Relaxed point defects in Zn2Al2Se5 (Cc)

Each is one defect in a periodic cell, named by the atoms that it adds and removes. Nearby atoms may have rearranged, and its site needn't be the most stable one. Unless it was free, the lattice is the bulk crystal's, which may come from another functional.

As in place of one Se atom (Al12AsSe29Zn12, charge +1), relaxed in r2SCAN:
54
Lattice="-9.1502 0 6.5 -1.0849 -9.8004 -6.4218 1.0849 -9.8004 6.4218" pbc="T T T"
Se -1.137 -8.772 -4.035
As -0.878 -12.757 -3.336
Al -2.206 -10.69 -3.074
Se -2.308 -6.82 -0.861
Se -2.457 -14.751 -0.695
Se -5.541 -12.849 -0.714
Se -2.454 -10.705 -0.699
Se -5.694 -8.75 -0.741
Se -2.088 -3.034 -0.662
Zn -6.755 -10.867 -0.086
Al -0.178 -14.812 -0.024
Zn -0.13 -10.749 -0.014
Al -3.42 -4.874 0.015
Al -3.427 -8.691 0.089
Zn -6.896 -6.727 0.114
Zn -0.047 -6.749 0.088
Se -6.759 -14.918 2.381
Se -0.006 -14.744 2.367
Se -3.421 -12.734 2.366
Se 0.023 -10.809 2.425
Se -6.701 -10.645 2.394
Se -3.411 -4.97 2.429
Se -3.238 -16.623 2.54
Se -3.452 -8.729 2.486
Se 0.147 -6.79 2.491
Se -6.697 -6.742 2.515
Se -3.373 -0.998 2.467
Zn -7.663 -12.779 2.719
Zn -4.529 -18.523 3.216
Al -4.49 -14.728 3.221
Zn -1.103 -8.725 3.17
Zn -7.978 -8.646 3.235
Zn -1.172 -12.814 3.347
Al -4.441 -10.766 3.252
Al -1.176 -5.015 3.327
Al -7.961 -4.879 3.251
Zn -4.601 -3.013 3.306
Se -8.583 -12.796 5.233
Se -4.631 -6.954 5.524
Se -8.081 -16.658 5.595
Se -4.629 -14.566 5.632
Se -4.664 -10.866 5.641
Se -1.16 -8.884 5.647
Se -8.011 -8.811 5.702
Se -7.996 -4.801 5.679
Se -8.032 -1.019 5.664
Zn -2.319 -10.931 6.409
Al -5.692 -4.97 6.373
Al -9.104 -18.636 6.487
Al -5.704 -8.86 6.456
Zn -2.429 -6.957 6.585
Se -5.787 -12.732 8.754
Se -5.776 -8.81 8.854
Al -6.826 -10.796 9.682

As in place of one Se atom (Al24AsSe59Zn24, charge -1), relaxed in r2SCAN:
108
Lattice="-10.2351 -9.8004 0.0782 -10.2351 9.8004 0.0782 -8.9931 0 -12.7914" pbc="T T T"
Al -19.186 -8.806 -12.682
Zn -12.439 3.006 -12.67
Al -22.657 4.894 -12.667
Al -15.833 4.89 -12.712
Zn -26.092 3.028 -12.567
Zn -19.268 3.02 -12.598
As -19.277 6.865 -10.586
Se -15.865 -2.938 -10.398
Se -9.092 1.032 -10.38
Se -19.269 -4.994 -10.302
Se -22.687 -2.931 -10.34
Se -19.237 -0.99 -10.282
Se -12.424 -0.956 -10.316
Se -22.709 0.997 -10.294
Se -15.907 1.016 -10.346
Se -12.295 3.046 -10.266
Se -22.696 4.774 -10.267
Se -15.85 4.814 -10.309
Se -15.721 -6.771 -10.24
Se -26.067 -1 -10.206
Se -19.14 3.028 -10.206
Zn -16.987 -8.725 -9.584
Al -10.059 -1.082 -9.622
Zn -13.559 1.109 -9.594
Al -13.587 4.913 -9.556
Al -20.354 5.01 -9.553
Al -16.983 -4.893 -9.525
Zn -13.569 -3.018 -9.49
Al -23.782 -0.989 -9.478
Al -16.935 -0.993 -9.531
Zn -20.37 1.1 -9.543
Zn -20.422 -3.019 -9.402
Zn -17.209 6.763 -9.445
Se -13.616 -6.863 -7.195
Se -10.196 -4.808 -7.165
Se -10.236 -0.993 -7.187
Se -6.757 0.966 -7.166
Se -17.034 2.949 -7.18
Se -10.209 2.933 -7.231
Se -17.024 -4.814 -7.102
Se -13.47 -3.032 -7.066
Se -23.875 -0.998 -7.072
Se -17.056 -0.987 -7.131
Se -20.406 0.975 -7.056
Se -13.581 0.995 -7.107
Se -13.604 5.002 -7.127
Se -20.285 -3.044 -6.993
Se -16.861 6.754 -7.024
Zn -14.716 -1.09 -6.377
Zn -7.911 -1.127 -6.438
Al -11.271 0.979 -6.357
Al -11.325 4.884 -6.352
Al -14.697 -8.806 -6.328
Al -14.735 -4.902 -6.332
Zn -21.543 -1.108 -6.309
Al -18.106 1.01 -6.305
Zn -7.942 2.998 -6.295
Al -18.165 4.913 -6.308
Zn -21.571 3.038 -6.186
Zn -14.771 3.032 -6.234
Se -11.379 -2.94 -4.008
Se -11.399 1.008 -3.95
Se -4.577 0.994 -4.004
Se -14.8 6.86 -3.991
Se -14.777 -4.986 -3.907
Se -18.198 -2.934 -3.95
Se -14.741 -0.985 -3.889
Se -7.927 -0.982 -3.942
Se -18.212 1 -3.905
Se -7.801 3.036 -3.889
Se -18.196 4.802 -3.878
Se -11.359 4.8 -3.933
Se -11.227 -6.773 -3.848
Se -21.571 -0.991 -3.828
Se -14.632 3.04 -3.825
Zn -12.478 -8.714 -3.154
Al -5.631 -0.999 -3.177
Zn -9.059 1.104 -3.197
Al -12.492 -4.897 -3.125
Zn -9.109 -3.02 -3.063
Al -19.268 -0.988 -3.066
Al -12.44 -0.991 -3.127
Zn -15.876 1.094 -3.133
Al -15.915 4.907 -3.101
Al -9.074 4.902 -3.148
Zn -15.936 -3.013 -2.992
Zn -12.536 6.766 -3.035
Se -9.126 -6.866 -0.809
Se -5.709 -4.801 -0.762
Se -5.731 -0.996 -0.779
Se -2.256 0.972 -0.757
Se -12.539 2.945 -0.78
Se -5.712 2.941 -0.826
Se -12.529 -4.809 -0.704
Se -8.977 -3.033 -0.654
Se -19.382 -0.994 -0.677
Se -12.564 -0.992 -0.729
Se -15.914 0.981 -0.653
Se -9.084 0.987 -0.717
Se -9.115 4.986 -0.741
Se -15.803 -3.039 -0.589
Se -12.4 6.756 -0.64
Zn -10.226 -1.088 0.028
Zn -3.393 -1.108 0.017
Al -6.785 0.997 0.048
Al -10.241 -4.912 0.069
Zn -17.056 -1.104 0.123
Al -13.612 1.008 0.101

As in place of one Se atom (Al24AsSe59Zn24, atomic moments summing to 0.5 μB), relaxed in r2SCAN:
108
Lattice="-10.2351 -9.8004 0.0782 -10.2351 9.8004 0.0782 -8.9931 0 -12.7914" pbc="T T T"
Zn -12.434 3.016 -12.675
Al -22.665 4.881 -12.68
Zn -26.099 3.031 -12.578
Zn -19.266 3.015 -12.618
Se -22.679 -2.936 -10.352
Se -15.876 -2.94 -10.408
Se -15.909 1.012 -10.354
Se -9.083 1.063 -10.408
Se -15.723 -6.77 -10.251
Se -19.273 -5.003 -10.308
Se -19.24 -0.998 -10.286
Se -12.465 -0.966 -10.328
Se -22.703 1.001 -10.299
Se -12.282 3.03 -10.269
Se -22.743 4.76 -10.274
Se -15.819 4.772 -10.335
Se -26.032 -0.959 -10.247
Se -19.127 3 -10.216
As -19.266 6.852 -10.217
Zn -16.984 -8.706 -9.574
Al -10.157 -0.932 -9.601
Zn -13.574 1.119 -9.586
Al -16.992 -4.896 -9.527
Zn -13.614 -3.034 -9.458
Al -23.746 -0.991 -9.472
Al -16.942 -0.995 -9.529
Zn -20.371 1.073 -9.531
Al -20.45 4.846 -9.521
Al -13.547 4.905 -9.549
Zn -16.955 6.783 -9.55
Zn -20.417 -3.028 -9.401
Se -13.628 -6.869 -7.202
Se -10.223 -4.822 -7.165
Se -10.253 -0.976 -7.189
Se -6.766 0.984 -7.171
Se -17.042 2.933 -7.185
Se -10.219 2.947 -7.214
Se -17.028 -4.804 -7.106
Se -13.472 -3.035 -7.052
Se -23.885 -1.009 -7.073
Se -17.062 -1.002 -7.13
Se -13.595 0.997 -7.108
Se -13.614 5.012 -7.128
Se -16.923 6.769 -7.098
Se -20.288 -3.042 -6.99
Se -20.417 0.97 -7.05
Zn -14.725 -1.091 -6.374
Zn -7.915 -1.089 -6.445
Al -14.703 -8.812 -6.332
Al -14.744 -4.908 -6.329
Zn -21.55 -1.116 -6.301
Al -18.115 0.991 -6.299
Al -11.296 1.006 -6.345
Zn -7.946 3.019 -6.281
Al -18.17 4.892 -6.332
Al -11.335 4.899 -6.333
Zn -21.601 3.012 -6.172
Zn -14.775 3.036 -6.24
Se -11.383 -2.94 -4.017
Se -7.926 -0.99 -3.958
Se -4.582 0.998 -4.012
Se -14.764 6.862 -3.967
Se -14.779 -5.001 -3.909
Se -18.2 -2.938 -3.943
Se -14.747 -0.982 -3.893
Se -18.223 1.002 -3.898
Se -11.4 1.006 -3.946
Se -7.804 3.042 -3.873
Se -18.185 4.815 -3.908
Se -11.365 4.8 -3.909
Se -11.225 -6.774 -3.845
Se -21.572 -0.991 -3.819
Se -14.632 3.042 -3.835
Zn -12.484 -8.713 -3.168
Al -5.629 -0.998 -3.188
Zn -15.882 1.099 -3.154
Zn -9.056 1.098 -3.208
Al -12.496 -4.897 -3.129
Zn -9.117 -3.023 -3.075
Al -19.27 -0.994 -3.064
Al -12.448 -0.995 -3.132
Al -15.907 4.909 -3.111
Al -9.08 4.908 -3.137
Zn -15.925 -3.02 -3.013
Zn -12.502 6.777 -2.987
Se -9.127 -6.854 -0.83
Se -5.711 -4.795 -0.77
Se -5.736 -1.006 -0.789
Se -2.259 0.979 -0.768
Se -12.536 2.945 -0.786
Se -5.701 2.927 -0.845
Se -12.531 -4.802 -0.708
Se -8.973 -3.033 -0.668
Se -19.378 -1 -0.658
Se -12.562 -1.004 -0.732
Se -15.905 1 -0.672
Se -9.085 0.983 -0.726
Se -9.108 4.998 -0.71
Se -15.785 -3.037 -0.606
Se -12.367 6.763 -0.562
Zn -10.224 -1.094 0.023
Zn -3.406 -1.085 -0.004
Al -6.786 0.992 0.039
Al -6.811 4.882 0.04
Al -10.193 -8.79 0.071
Al -10.244 -4.904 0.063
Zn -17.027 -1.086 0.066
Al -13.605 0.998 0.092
